Relaxed point defects in In3CdGeN5 (C2221)

Each is one defect in a periodic cell, named by the atoms that it adds and removes. Nearby atoms may have rearranged, and its site needn't be the most stable one. Unless it was free, the lattice is the bulk crystal's, which may come from another functional.

One interstitial N atom (Cd8Ge8In24N41, charge +1, atomic moments summing to 1.5 μB), loosely relaxed in r2SCAN:
81
Lattice="0 9.9507 0 0 4.9754 -9.9311 -11.7894 2.4877 4.9656" pbc="T T T"
N -2.475 9.396 -8.844
N -2.494 13.827 -8.836
N -2.329 8.128 -8.607
Cd -3.624 12.434 -7.464
In -1.219 4.927 -7.449
In -1.056 10.118 -7.291
Cd -3.828 7.216 -7.247
N -7.119 6.376 -6.388
N -7.126 11.346 -6.397
N -4.704 8.875 -6.054
N -2.497 11.068 -6.056
N -2.467 5.966 -6.034
N -4.699 13.824 -6.034
In -10.487 7.371 -5.002
In -1.28 7.418 -4.998
In -5.947 7.461 -4.958
Cd -8.199 9.943 -4.979
Ge -3.572 9.94 -4.99
In -10.57 12.417 -4.963
In -5.911 12.402 -4.976
Cd -8.177 14.875 -4.996
Ge -3.586 4.924 -4.943
In -1.287 12.452 -4.922
N -4.708 6.031 -3.92
N -2.486 8.834 -3.929
N -4.682 11.002 -3.914
N -2.515 3.861 -3.82
N -0.01 6.234 -3.732
N -11.694 8.616 -3.723
N -0.005 11.213 -3.728
N -11.751 13.764 -3.74
N -9.254 6.335 -3.603
N -7.13 8.542 -3.552
N -9.322 11.331 -3.589
N -7.125 13.476 -3.566
Cd -3.664 7.504 -2.56
In -5.939 4.961 -2.523
In -1.244 4.964 -2.482
Ge -8.228 7.452 -2.494
In -10.504 9.914 -2.498
In -1.223 9.87 -2.543
In -5.905 9.953 -2.499
Ge -8.234 12.415 -2.49
Cd -3.619 12.403 -2.471
In -10.463 14.945 -2.476
N -7.129 6.371 -1.431
N -9.311 8.523 -1.384
N -7.115 11.357 -1.422
N -9.31 13.502 -1.388
N -0.018 3.657 -1.236
N -11.787 6.135 -1.233
N -2.511 6.144 -1.184
N -2.503 10.947 -1.163
N -11.765 11.127 -1.235
N -4.695 3.907 -1.081
N -4.704 8.863 -1.089
In -1.088 2.191 -0.151
Ge -3.726 5.187 -0.163
Cd -8.188 4.96 -0.013
In -10.563 7.442 -0.006
In -5.996 7.522 -0.033
In -1.279 7.47 -0.009
Ge -3.588 9.913 -0.011
Cd -8.212 9.956 -0.026
In -10.528 12.422 0.019
In -5.907 12.425 -0.001
N -4.771 6.132 1.027
N -4.728 10.971 1.046
N -7.114 3.551 1.399
N -9.317 6.35 1.368
N -7.181 8.542 1.412
N -9.301 11.333 1.385
Ge -8.217 2.475 2.469
In -10.499 4.952 2.461
In -5.908 4.975 2.452
Ge -8.249 7.435 2.477
In -10.502 9.911 2.459
In -5.942 9.899 2.484
N -9.298 3.558 3.57
N -9.33 8.511 3.583
N -11.78 11.115 3.699

One interstitial N atom (Cd8Ge8In24N41, charge +3), loosely relaxed in r2SCAN:
81
Lattice="0 9.9507 0 0 4.9754 -9.9311 -11.7894 2.4877 4.9656" pbc="T T T"
N -2.323 8.802 -8.771
N -2.509 13.819 -8.828
In -1.211 4.976 -7.431
Cd -3.583 7.431 -7.446
In -1.117 9.966 -7.379
In -5.903 14.923 -7.401
In -6.057 9.844 -7.268
Cd -3.489 12.569 -7.309
N -7.138 11.378 -6.365
N -7.121 6.359 -6.336
N -0.004 3.672 -6.206
N -4.657 8.836 -6.056
N -2.502 11.03 -6.099
N -2.484 6.038 -6.049
N -4.7 13.864 -5.983
In -10.544 7.449 -4.961
In -5.905 7.449 -4.956
In -1.274 7.451 -4.96
Ge -3.563 9.924 -4.987
In -10.566 12.428 -4.962
In -5.916 12.43 -4.96
In -1.245 12.424 -4.962
Cd -8.242 14.897 -4.984
Ge -3.561 4.978 -4.936
Cd -8.244 9.957 -4.934
N -4.653 6.063 -3.863
N -2.485 8.865 -3.873
N -4.701 10.991 -3.942
N -2.499 3.87 -3.825
N -11.771 8.71 -3.703
N 0 11.233 -3.716
N -11.765 13.731 -3.709
N -9.31 6.358 -3.594
N -7.123 8.544 -3.579
N -9.331 11.352 -3.571
N -7.133 13.48 -3.551
In -6.045 5.057 -2.64
Cd -3.481 12.278 -2.619
In -1.113 4.934 -2.545
Ge -8.262 7.487 -2.529
Cd -3.583 7.47 -2.474
In -10.52 9.947 -2.47
In -5.902 9.935 -2.521
In -1.207 9.927 -2.497
Ge -8.25 12.421 -2.475
In -10.482 14.922 -2.462
N -7.157 6.423 -1.454
N -9.312 8.548 -1.394
N -7.128 11.323 -1.437
N -9.294 13.51 -1.359
N -2.319 6.098 -1.155
N -11.765 11.136 -1.197
N -4.674 8.871 -1.077
N -2.504 11.034 -1.098
N -4.799 4.187 -0.753
In -6.068 7.63 -0.09
In -1.186 2.405 -0.021
Cd -8.198 4.965 0.006
N -5.485 4.989 0.032
Ge -3.111 4.966 0.005
In -10.542 7.445 -0.021
In -1.186 7.52 0.034
Cd -8.27 9.943 0.004
Ge -3.579 9.943 0.005
In -10.543 12.432 0.033
In -6.063 12.259 0.094
N -4.765 5.776 0.8
N -4.677 11.013 1.087
N -11.763 8.743 1.206
N -9.295 6.367 1.37
N -7.13 8.557 1.447
N -9.314 11.331 1.406
N -7.159 3.505 1.464
Ge -8.258 2.436 2.54
In -10.48 4.954 2.474
Ge -8.252 7.457 2.484
In -10.521 9.93 2.481
N -9.308 3.567 3.606
N -9.33 8.529 3.582
N -11.764 6.144 3.722
N -11.774 11.167 3.712

One interstitial N atom (Cd8Ge8In24N41, charge -1), loosely relaxed in r2SCAN:
81
Lattice="0 9.9507 0 0 4.9754 -9.9311 -11.7894 2.4877 4.9656" pbc="T T T"
N -2.459 13.849 -8.845
N 0.001 11.217 -8.683
N -3.148 9.272 -8.584
N -2.105 8.431 -8.438
In -1.177 4.958 -7.465
Cd -3.592 12.409 -7.508
In -5.869 14.922 -7.456
In -1.053 9.962 -7.278
Cd -3.693 7.283 -7.248
N -7.067 6.398 -6.381
N -7.051 11.362 -6.433
N -2.45 11.058 -6.073
N -4.636 13.846 -6.053
N -2.401 5.986 -6.016
N -4.679 8.884 -6
In -10.491 7.428 -5.008
In -1.223 7.442 -4.961
Cd -8.143 9.984 -5.01
Ge -3.535 9.958 -4.978
In -10.549 12.428 -4.966
In -5.865 12.433 -5.002
In -1.25 12.452 -4.953
Cd -8.17 14.913 -5.02
Ge -3.536 4.945 -4.948
In -5.901 7.482 -4.949
N -4.652 6.056 -3.921
N -2.435 8.873 -3.9
N -4.634 11.048 -3.917
N -2.466 3.87 -3.838
N -11.68 8.673 -3.731
N -9.265 6.354 -3.619
N -7.112 8.568 -3.562
N -9.282 11.348 -3.598
N -7.115 13.498 -3.612
In -5.943 4.994 -2.572
In -1.2 4.969 -2.491
Ge -8.225 7.473 -2.521
Cd -3.598 7.509 -2.536
In -10.469 9.936 -2.495
In -1.178 9.934 -2.51
In -5.873 9.991 -2.525
Ge -8.203 12.444 -2.508
Cd -3.586 12.442 -2.47
In -10.473 14.928 -2.502
N -7.117 6.406 -1.467
N -9.275 8.541 -1.388
N -7.082 11.389 -1.433
N -9.263 13.538 -1.397
N -4.738 3.945 -1.172
N -2.466 6.103 -1.162
N -11.752 6.155 -1.247
N -4.656 8.924 -1.117
N -2.444 11.025 -1.129
N -11.646 11.112 -1.141
Ge -3.754 5.175 -0.174
In -6.007 7.61 -0.089
In -1.132 2.369 -0.049
In -5.852 2.512 -0.016
Cd -8.12 4.986 -0.012
In -10.529 7.458 -0.014
In -1.256 7.462 -0.004
Cd -8.197 10.003 -0.037
Ge -3.538 9.959 -0.017
In -10.467 12.461 0.037
N -4.824 6.239 0.928
N -4.651 11.03 1.049
N -11.748 8.729 1.249
N -11.747 13.735 1.235
N -7.054 3.579 1.406
N -9.258 6.379 1.354
N -7.15 8.611 1.409
N -9.249 11.366 1.408
In -5.761 4.99 2.415
Ge -8.159 2.507 2.48
In -10.458 4.986 2.461
Ge -8.191 7.464 2.466
In -10.465 9.937 2.465
N -9.257 3.585 3.569
N -9.292 8.52 3.578
N -11.756 6.169 3.705
N -11.753 11.128 3.709

One interstitial N atom (Cd8Ge8In24N41, charge -3), loosely relaxed in r2SCAN:
81
Lattice="0 9.9507 0 0 4.9754 -9.9311 -11.7894 2.4877 4.9656" pbc="T T T"
N -2.469 8.869 -8.851
N -0.004 6.356 -8.768
In -1.383 5.148 -7.593
Cd -3.654 7.536 -7.485
In -1.192 9.916 -7.433
Cd -3.529 12.415 -7.421
In -5.855 14.974 -7.4
N -0.283 3.874 -6.479
N -7.114 6.404 -6.351
N -7.02 11.419 -6.33
N -2.556 6.179 -6.078
N -4.599 13.87 -6.054
N -4.701 8.917 -6.035
N -2.431 11.012 -6.047
Cd -8.182 9.919 -5.066
Ge -3.516 4.999 -4.97
In -10.577 7.464 -4.965
In -5.867 7.462 -4.965
In -1.229 7.463 -4.962
Ge -3.518 9.926 -4.96
In -10.536 12.439 -4.967
In -5.762 12.44 -4.965
In -1.095 12.438 -4.968
Cd -8.18 14.962 -4.867
N -2.428 3.912 -3.885
N -4.7 6.008 -3.896
N -2.557 8.748 -3.851
N -4.601 11.008 -3.879
N -9.267 11.259 -3.671
N -11.75 13.693 -3.667
N -7.115 8.525 -3.581
N -7.022 13.459 -3.602
N -9.337 6.384 -3.541
N -0.278 11.046 -3.461
Ge -8.148 12.334 -2.587
In -5.923 4.951 -2.468
In -1.191 5.01 -2.498
Ge -8.23 7.47 -2.482
In -10.499 9.949 -2.47
In -5.857 9.906 -2.532
Cd -3.531 12.461 -2.512
Cd -3.654 7.389 -2.446
In -1.38 9.782 -2.339
In -10.534 14.941 -2.297
N -7.058 11.28 -1.465
N -9.172 13.372 -1.54
N -7.109 6.395 -1.415
N -9.317 8.522 -1.362
N -0.004 8.571 -1.163
N -11.742 11.171 -1.208
N -4.672 3.892 -1.072
N -2.468 6.058 -1.08
N -4.723 8.844 -1.069
N -2.57 11.038 -1.055
In -1.265 2.528 -0.107
N -10.553 4.977 -0.002
Cd -8.274 4.98 0.002
Ge -3.569 4.975 -0.001
In -10.581 7.257 -0.041
In -5.948 7.464 0.04
Cd -8.222 9.951 0
Ge -3.658 9.954 0
In -5.952 12.44 -0.043
In -10.58 12.646 0.039
In -1.264 7.425 0.109
N -4.671 6.059 1.07
N -2.573 8.867 1.052
N -4.725 11.062 1.068
N -11.74 8.728 1.209
N -7.111 3.561 1.415
N -9.317 11.381 1.362
N -9.173 6.535 1.542
N -7.055 8.623 1.465
In -10.535 4.961 2.293
Ge -8.23 2.483 2.481
In -5.92 5 2.467
In -10.498 9.954 2.47
Ge -8.146 7.57 2.587
N -9.338 3.569 3.541
N -11.749 6.207 3.665
N -9.266 8.645 3.672

One interstitial N atom (Cd8Ge8In24N41, charge +2, atomic moments summing to 0.7 μB), loosely relaxed in r2SCAN:
81
Lattice="0 9.9507 0 0 4.9754 -9.9311 -11.7894 2.4877 4.9656" pbc="T T T"
N -2.518 9.362 -8.799
N -2.493 13.831 -8.832
N -2.351 8.185 -8.642
Cd -3.618 12.444 -7.457
In -1.22 4.924 -7.447
Cd -3.878 7.175 -7.209
In -0.984 10.158 -7.206
N -7.103 6.373 -6.386
N -7.121 11.342 -6.396
N -0.002 3.646 -6.202
N -4.693 8.867 -6.065
N -2.499 11.066 -6.055
N -2.465 5.978 -6.039
N -4.695 13.827 -6.033
In -10.489 7.371 -4.999
In -1.278 7.418 -4.99
Cd -8.199 9.949 -4.973
Ge -3.57 9.934 -4.989
In -10.56 12.412 -4.959
In -5.908 12.403 -4.981
Cd -8.185 14.878 -4.999
Ge -3.586 4.927 -4.941
In -5.954 7.466 -4.944
In -1.288 12.457 -4.915
N -4.701 6.039 -3.913
N -2.488 8.829 -3.924
N -4.683 10.997 -3.922
N -2.512 3.867 -3.824
N -0.007 6.236 -3.73
N -11.718 8.642 -3.721
N -0.001 11.219 -3.726
N -11.772 13.744 -3.742
N -9.263 6.34 -3.6
N -9.322 11.332 -3.586
N -7.133 13.473 -3.578
N -7.132 8.546 -3.547
Cd -3.662 7.508 -2.555
In -1.218 9.86 -2.558
In -5.96 4.959 -2.547
In -1.235 4.96 -2.498
Ge -8.229 7.457 -2.489
In -10.5 9.921 -2.497
In -5.902 9.958 -2.499
Ge -8.235 12.418 -2.492
Cd -3.631 12.402 -2.492
In -10.465 14.944 -2.479
N -7.127 6.371 -1.432
N -9.317 8.524 -1.385
N -7.12 11.355 -1.425
N -9.314 13.504 -1.386
N -0.018 3.663 -1.241
N -2.491 6.122 -1.17
N -2.514 10.948 -1.177
N -11.749 11.115 -1.212
N -4.707 3.901 -1.102
N -4.704 8.867 -1.081
In -1.041 2.135 -0.236
Ge -3.779 5.218 -0.235
Cd -8.186 4.961 -0.014
In -10.565 7.443 -0.01
In -5.997 7.521 -0.033
In -1.28 7.48 -0.002
Ge -3.582 9.911 -0.009
Cd -8.212 9.951 -0.027
In -10.507 12.422 0.039
In -5.924 12.424 -0.01
N -4.75 6.117 1.031
N -4.714 10.991 1.045
N -7.114 3.549 1.402
N -9.313 6.358 1.364
N -7.177 8.536 1.411
N -9.29 11.326 1.397
Ge -8.21 2.472 2.481
In -10.48 4.953 2.452
In -5.915 4.972 2.457
Ge -8.246 7.431 2.483
In -10.503 9.912 2.466
In -5.943 9.887 2.483
N -9.297 3.557 3.576
N -9.331 8.51 3.581
N -11.786 11.118 3.702

One interstitial N atom (Cd8Ge8In24N41, charge -2, atomic moments summing to 0.8 μB), loosely relaxed in r2SCAN:
81
Lattice="0 9.9507 0 0 4.9754 -9.9311 -11.7894 2.4877 4.9656" pbc="T T T"
N -2.475 8.863 -8.845
In -1.373 5.145 -7.588
Cd -3.65 7.521 -7.473
In -1.205 9.918 -7.438
Cd -3.544 12.416 -7.421
In -5.863 14.959 -7.41
N -0.27 3.844 -6.463
N -7.114 6.404 -6.364
N -7.028 11.4 -6.329
N -2.534 6.152 -6.072
N -4.692 8.905 -6.029
N -2.438 11.012 -6.046
N -4.614 13.864 -6.047
Ge -3.523 4.988 -4.967
In -10.564 7.465 -4.969
In -5.874 7.459 -4.965
In -1.235 7.465 -4.958
Cd -8.179 9.918 -5.041
Ge -3.524 9.929 -4.955
In -10.534 12.434 -4.965
In -5.786 12.438 -4.956
In -1.147 12.432 -4.958
Cd -8.172 14.952 -4.89
N -2.436 3.904 -3.874
N -4.691 6.014 -3.897
N -4.611 11.009 -3.877
N -11.787 8.826 -3.788
N -2.531 8.775 -3.846
N -9.268 11.275 -3.652
N -11.759 13.687 -3.68
N -9.322 6.386 -3.554
N -7.108 8.525 -3.57
N -7.04 13.467 -3.582
N -0.196 11.062 -3.502
Ge -8.155 12.344 -2.558
In -5.912 4.956 -2.468
In -1.202 5.009 -2.489
Cd -3.642 7.403 -2.455
Ge -8.222 7.468 -2.48
In -5.857 9.91 -2.517
In -10.494 9.951 -2.472
Cd -3.551 12.456 -2.499
In -1.329 9.801 -2.356
In -10.523 14.935 -2.373
N -9.198 13.392 -1.508
N -7.109 6.39 -1.411
N -9.311 8.528 -1.366
N -7.061 11.29 -1.447
N -11.755 11.162 -1.22
N -4.673 3.892 -1.067
N -2.472 6.059 -1.08
N -4.709 8.845 -1.064
N -2.542 11.03 -1.068
In -1.27 2.523 -0.085
N -10.646 5.099 -0.111
Cd -8.285 4.993 -0.015
Ge -3.569 4.974 0.002
In -10.576 7.33 -0.031
In -5.935 7.46 0.037
Cd -8.211 9.95 0.008
Ge -3.636 9.952 -0.003
In -5.94 12.441 -0.027
In -10.586 12.603 0.008
In -1.267 7.426 0.093
N -4.669 6.056 1.074
N -2.552 8.866 1.066
N -4.711 11.052 1.068
N -11.749 8.736 1.223
N -7.124 3.573 1.405
N -9.319 11.382 1.359
N -9.196 6.499 1.522
N -7.07 8.596 1.46
In -10.539 4.983 2.337
Ge -8.231 2.489 2.476
In -5.911 4.989 2.471
In -10.488 9.953 2.475
Ge -8.153 7.535 2.581
N -9.333 3.577 3.544
N -11.761 6.203 3.681
N -9.267 8.62 3.657
N -11.78 11.063 3.801

One interstitial Cd atom (Cd9Ge8In24N40, charge +2), relaxed in r2SCAN:
81
Lattice="0 9.9507 0 0 4.9754 -9.9311 -11.7894 2.4877 4.9656" pbc="T T T"
N -2.457 8.849 -8.836
N -2.484 13.856 -8.821
In -1.23 4.997 -7.463
In -1.249 9.969 -7.465
Cd -3.558 7.476 -7.424
In -5.86 9.943 -7.421
Cd -3.589 12.472 -7.425
In -5.852 14.983 -7.428
N -7.109 6.436 -6.392
N -7.089 11.293 -6.291
N -0.066 3.622 -6.243
N -0.02 8.684 -6.205
N -2.458 6.069 -6.064
N -2.493 11.032 -6.075
N -4.654 8.866 -6.025
N -4.66 13.888 -6.026
Ge -3.555 5.012 -4.959
In -10.577 7.481 -4.957
In -5.876 7.481 -4.961
In -1.288 7.477 -4.96
Ge -3.552 9.951 -4.965
In -10.584 12.457 -4.965
In -5.844 12.454 -4.965
In -1.376 12.462 -4.961
Cd -8.188 14.959 -5.049
Cd -8.177 9.957 -4.878
N -4.655 6.096 -3.898
N -2.457 8.89 -3.859
N -4.661 11.022 -3.898
N -2.498 3.932 -3.846
N -0.013 6.274 -3.723
N -11.782 8.777 -3.719
N -0.08 11.347 -3.668
N -11.788 13.732 -3.718
N -9.315 6.325 -3.635
N -9.298 11.401 -3.578
N -7.088 13.625 -3.645
N -7.107 8.526 -3.529
Ge -8.227 7.39 -2.567
Ge -8.189 12.56 -2.616
In -5.86 5.016 -2.505
In -1.245 4.994 -2.462
Cd -3.562 7.486 -2.496
In -5.849 9.927 -2.492
In -10.529 10.009 -2.492
In -1.236 9.963 -2.452
Cd -3.59 12.439 -2.5
In -10.511 14.914 -2.487
N -6.896 11.585 -1.598
N -9.473 8.402 -1.516
N -7.104 6.418 -1.394
N -9.285 13.499 -1.355
N -0.005 3.716 -1.236
N -4.592 3.989 -1.116
N -2.452 6.115 -1.089
N -4.655 8.889 -1.058
N -2.49 11.056 -1.097
Cd -8.228 11.33 -0.06
In -1.263 2.489 -0.012
In -5.669 2.614 0.02
Cd -8.174 4.996 0.003
Ge -3.48 4.997 0.002
In -10.748 7.363 0.013
In -5.69 7.368 -0.01
In -1.259 7.496 0.024
Ge -3.543 9.965 0.007
In -10.789 12.578 0.001
Cd -8.203 8.732 0.055
N -4.594 6.001 1.122
N -4.652 11.043 1.075
N -7.105 3.56 1.397
N -9.288 6.42 1.372
N -9.488 11.549 1.535
N -6.904 8.361 1.597
In -10.513 5.02 2.504
In -10.533 9.929 2.499
Ge -8.231 2.6 2.586
Ge -8.192 7.379 2.605
N -9.298 8.536 3.578
N -9.315 3.662 3.656
N -11.78 11.162 3.732

One interstitial Ge atom (Cd8Ge9In24N40, charge +4), loosely relaxed in r2SCAN:
81
Lattice="0 9.9507 0 0 4.9754 -9.9311 -11.7894 2.4877 4.9656" pbc="T T T"
N -2.516 8.851 -8.851
N -2.427 13.8 -8.831
N -0.012 6.257 -8.693
In -1.294 9.961 -7.493
Cd -3.586 12.45 -7.458
In -1.228 4.971 -7.446
Cd -3.547 7.47 -7.378
In -5.875 14.919 -7.414
N -7.121 11.326 -6.404
N -7.092 6.389 -6.341
N -0.097 8.612 -6.266
N -0.014 3.655 -6.191
N -2.486 6.027 -6.071
N -4.713 8.879 -6.05
N -2.507 11.029 -6.066
N -4.672 13.839 -6.031
Ge -3.575 4.975 -4.966
In -1.354 7.431 -4.959
Ge -3.587 9.949 -4.966
Cd -8.155 9.952 -4.965
In -10.583 12.442 -5.001
In -5.874 12.417 -5.011
In -1.354 12.465 -4.973
Cd -8.203 14.926 -4.966
In -10.58 7.459 -4.929
In -5.874 7.486 -4.919
N -2.485 3.921 -3.86
N -4.672 6.063 -3.902
N -2.507 8.869 -3.867
N -4.71 11.022 -3.884
N -0.014 6.295 -3.738
N -0.1 11.286 -3.663
N -11.739 13.706 -3.686
N -9.296 6.347 -3.571
N -9.326 11.332 -3.618
N -7.092 13.514 -3.589
N -7.12 8.579 -3.527
Ge -8.223 12.429 -2.662
Cd -3.549 12.43 -2.552
In -5.873 4.984 -2.518
In -1.23 4.981 -2.485
Ge -8.224 7.467 -2.508
Cd -3.587 7.451 -2.474
In -10.543 9.945 -2.499
In -5.84 9.92 -2.46
In -10.529 14.948 -2.464
In -1.294 9.934 -2.436
N -7.059 6.433 -1.458
N -9.367 8.504 -1.419
N -7.168 11.493 -1.274
N -0.014 3.693 -1.239
N -9.245 13.386 -1.246
N -4.594 3.967 -1.147
N -2.428 6.103 -1.099
N -2.514 11.051 -1.081
N -4.655 8.89 -1.048
In -5.408 2.488 0.002
In -1.28 2.487 0.001
Ge -3.505 5.02 -0.028
Cd -8.191 5.321 -0.005
In -10.65 7.463 0
In -5.821 7.466 -0.002
In -1.202 7.461 0.002
Cd -8.185 9.609 -0.002
Ge -3.504 9.908 0.029
In -10.996 12.437 0.001
Ge -8.192 12.44 0.001
N -4.658 6.039 1.046
N -4.595 10.959 1.148
N -9.247 11.493 1.246
N -7.165 3.431 1.275
N -9.368 6.42 1.42
N -7.061 8.494 1.457
In -10.545 4.978 2.498
In -5.844 5.009 2.458
Ge -8.226 7.459 2.507
In -10.529 9.927 2.465
Ge -8.223 2.497 2.663
N -9.324 3.595 3.618
N -9.297 8.578 3.572
N -11.737 11.168 3.691

One interstitial Ge atom (Cd8Ge9In24N40, charge +2), loosely relaxed in r2SCAN:
81
Lattice="0 9.9507 0 0 4.9754 -9.9311 -11.7894 2.4877 4.9656" pbc="T T T"
N -2.507 8.842 -8.846
N -2.47 13.8 -8.82
N -0.019 6.235 -8.677
Cd -3.609 7.462 -7.451
In -1.281 9.95 -7.511
In -1.241 4.945 -7.447
Cd -3.598 12.413 -7.438
In -5.842 14.896 -7.419
N -7.143 11.389 -6.413
N -7.061 6.291 -6.269
N -0.143 8.536 -6.297
N -0.005 3.664 -6.173
N -2.535 6.003 -6.094
N -4.715 8.885 -6.069
N -2.475 11.014 -6.079
N -4.675 13.799 -6.012
Ge -3.581 4.939 -4.954
In -1.428 7.412 -4.975
Cd -8.182 9.965 -5.003
Ge -3.587 9.951 -4.993
In -10.553 12.444 -4.973
In -5.907 12.413 -4.963
In -1.34 12.445 -4.956
In -10.594 7.431 -4.916
In -5.838 7.463 -4.925
Cd -8.181 14.916 -4.837
N -4.672 6.02 -3.881
N -2.536 8.857 -3.875
N -4.664 11.032 -3.913
N -2.478 3.903 -3.839
N -0.077 6.353 -3.7
N -0.132 11.218 -3.67
N -11.741 13.719 -3.678
N -7.104 8.589 -3.605
N -9.308 11.312 -3.616
N -9.313 6.371 -3.514
N -7.109 13.467 -3.511
In -5.876 4.933 -2.476
In -1.212 4.957 -2.45
Cd -3.581 7.41 -2.468
Ge -8.21 7.542 -2.545
In -10.516 9.925 -2.516
In -5.83 9.925 -2.506
Ge -8.181 12.312 -2.515
Cd -3.589 12.432 -2.493
In -1.329 9.916 -2.429
In -10.478 14.892 -2.396
N -6.955 6.54 -1.533
N -9.308 8.546 -1.366
N -7.068 11.297 -1.413
N -9.302 13.294 -1.332
N -0.014 8.671 -1.232
N -4.675 3.886 -1.068
N -2.463 6.043 -1.074
N -4.592 8.9 -1.094
N -2.493 11.062 -1.071
In -1.26 2.485 0.007
Ge -3.569 4.96 -0.005
Cd -8.209 5.981 0.003
In -1.249 7.436 0.026
In -10.718 7.577 -0.002
In -5.75 7.563 0.023
Ge -3.517 9.948 0.026
Cd -8.184 9.954 -0.003
In -11.017 12.309 -0.013
In -5.782 12.344 -0.048
Ge -8.778 3.567 0.499
N -4.694 6.033 1.061
N -4.648 10.979 1.101
N -9.269 11.522 1.297
N -7.083 3.362 1.424
N -7.113 8.562 1.41
N -9.484 6.617 1.536
In -10.5 4.919 2.449
In -5.931 4.979 2.446
In -10.539 9.998 2.478
Ge -8.249 7.591 2.563
Ge -8.178 2.373 2.698
N -9.296 3.52 3.645
N -9.31 8.684 3.647
N -11.752 6.144 3.727

One interstitial Ge atom (Cd8Ge9In24N40, charge +3, atomic moments summing to 0.7 μB), loosely relaxed in r2SCAN:
81
Lattice="0 9.9507 0 0 4.9754 -9.9311 -11.7894 2.4877 4.9656" pbc="T T T"
N -2.524 8.846 -8.848
N -2.463 13.803 -8.826
N -0.024 6.243 -8.682
In -1.301 9.96 -7.523
In -1.247 4.958 -7.449
Cd -3.607 7.466 -7.439
Cd -3.593 12.427 -7.44
In -5.849 14.894 -7.417
N -7.139 11.383 -6.404
N -7.057 6.294 -6.25
N -0.167 8.532 -6.315
N -0.011 3.675 -6.176
N -2.538 6.006 -6.093
N -4.708 8.889 -6.055
N -2.47 11.025 -6.07
N -4.677 13.807 -6.01
Ge -3.583 4.948 -4.953
In -1.428 7.403 -4.97
Cd -8.168 9.977 -4.981
Ge -3.579 9.96 -4.982
In -5.901 12.421 -4.962
In -10.561 12.451 -4.974
In -1.34 12.466 -4.956
In -10.6 7.439 -4.91
In -5.831 7.474 -4.905
Cd -8.199 14.899 -4.853
N -4.664 6.033 -3.874
N -2.516 8.87 -3.871
N -4.671 11.036 -3.904
N -2.479 3.913 -3.837
N -0.053 6.342 -3.714
N -0.099 11.249 -3.671
N -11.746 13.724 -3.683
N -7.107 8.592 -3.585
N -9.32 11.325 -3.604
N -9.311 6.371 -3.527
N -7.117 13.476 -3.512
In -5.873 4.946 -2.487
In -1.218 4.969 -2.453
Cd -3.578 7.431 -2.463
Ge -8.215 7.534 -2.534
In -10.526 9.924 -2.513
In -5.836 9.938 -2.492
Ge -8.178 12.317 -2.528
Cd -3.584 12.441 -2.5
In -1.319 9.934 -2.427
In -10.51 14.923 -2.42
N -6.982 6.518 -1.52
N -9.318 8.544 -1.37
N -7.085 11.33 -1.382
N -9.354 13.288 -1.329
N -4.672 3.904 -1.077
N -2.46 6.057 -1.078
N -4.611 8.901 -1.085
N -2.501 11.065 -1.074
In -5.721 12.347 -0.053
In -1.276 2.492 0.013
Ge -3.567 4.976 -0.011
Cd -8.215 5.812 -0.018
In -1.245 7.447 0.015
In -10.693 7.553 -0.004
In -5.781 7.551 0.016
Cd -8.174 9.92 -0.015
Ge -3.518 9.941 0.024
In -11.1 12.328 -0.034
Ge -8.665 13.273 0.425
N -4.691 6.047 1.057
N -4.643 10.975 1.111
N -9.246 11.588 1.271
N -7.12 8.56 1.41
N -7.067 3.368 1.454
N -9.455 6.535 1.509
In -10.523 4.934 2.497
In -5.895 5.007 2.467
Ge -8.237 7.557 2.541
In -10.545 9.987 2.475
Ge -8.174 2.397 2.759
N -9.313 8.656 3.608
N -9.303 3.549 3.656
N -11.77 6.162 3.74
N -11.785 11.168 3.718

One interstitial In atom (Cd8Ge8In25N40, charge +3), loosely relaxed in r2SCAN:
81
Lattice="0 9.9507 0 0 4.9754 -9.9311 -11.7894 2.4877 4.9656" pbc="T T T"
N -2.524 8.867 -8.814
N -2.442 13.785 -8.838
N -0.031 11.195 -8.745
In -1.171 4.94 -7.473
In -1.227 9.943 -7.455
Cd -3.589 12.441 -7.451
Cd -3.559 7.428 -7.418
In -5.872 14.924 -7.386
In -5.779 9.948 -7.18
N -7.107 6.401 -6.38
N -7.118 11.362 -6.363
N -0.029 8.609 -6.243
N -2.409 6.013 -6.095
N -2.475 11.045 -6.086
N -4.654 13.832 -6.021
N -4.562 8.818 -5.945
Ge -3.493 4.95 -5.006
In -10.522 7.464 -4.967
In -5.892 7.457 -4.964
In -1.311 7.464 -4.964
In -10.529 12.43 -4.971
In -5.884 12.436 -4.966
In -1.26 12.433 -4.965
Cd -8.193 14.926 -4.99
Cd -8.191 9.942 -4.939
Ge -3.493 9.968 -4.919
N -4.566 6.096 -3.98
N -4.659 11.038 -3.91
N -2.473 3.87 -3.844
N -2.412 8.905 -3.829
N -0.037 6.32 -3.678
N -11.757 8.74 -3.737
N -9.274 6.362 -3.579
N -9.286 11.35 -3.581
N -7.117 13.508 -3.57
N -7.105 8.512 -3.544
In -5.787 4.972 -2.741
In -10.576 14.915 -2.622
In -1.226 4.971 -2.473
Ge -8.217 7.452 -2.476
Cd -3.562 7.489 -2.511
In -10.489 9.94 -2.499
In -5.875 9.946 -2.543
In -1.171 9.979 -2.456
Ge -8.198 12.422 -2.493
Cd -3.591 12.427 -2.48
N -6.924 6.445 -1.471
N -9.409 13.447 -1.454
N -9.29 8.529 -1.373
N -7.112 11.323 -1.432
N -0.023 3.71 -1.197
N -11.726 6.146 -1.224
N -2.526 6.047 -1.119
N -4.582 8.958 -1.132
N -2.446 11.08 -1.093
N -4.82 3.935 -1.017
In -1.268 7.436 -0.054
In -1.265 2.504 0.049
Cd -9.195 5.017 -0.044
In -6.561 4.959 0.009
Ge -3.546 4.97 0
In -10.652 7.593 0.002
In -5.809 7.729 -0.002
Cd -8.221 9.948 0
Ge -3.462 9.944 0.001
In -5.803 12.154 0
In -10.637 12.324 0.001
N -4.82 6.004 1.018
N -4.577 10.932 1.135
N -11.734 13.745 1.228
N -9.409 6.459 1.446
N -7.108 8.575 1.431
N -9.286 11.369 1.373
N -6.898 3.481 1.489
Ge -8.209 2.491 2.477
Ge -8.196 7.478 2.49
In -10.486 9.962 2.502
In -10.56 4.975 2.596
N -9.267 3.584 3.576
N -9.286 8.545 3.58
N -11.756 11.157 3.741
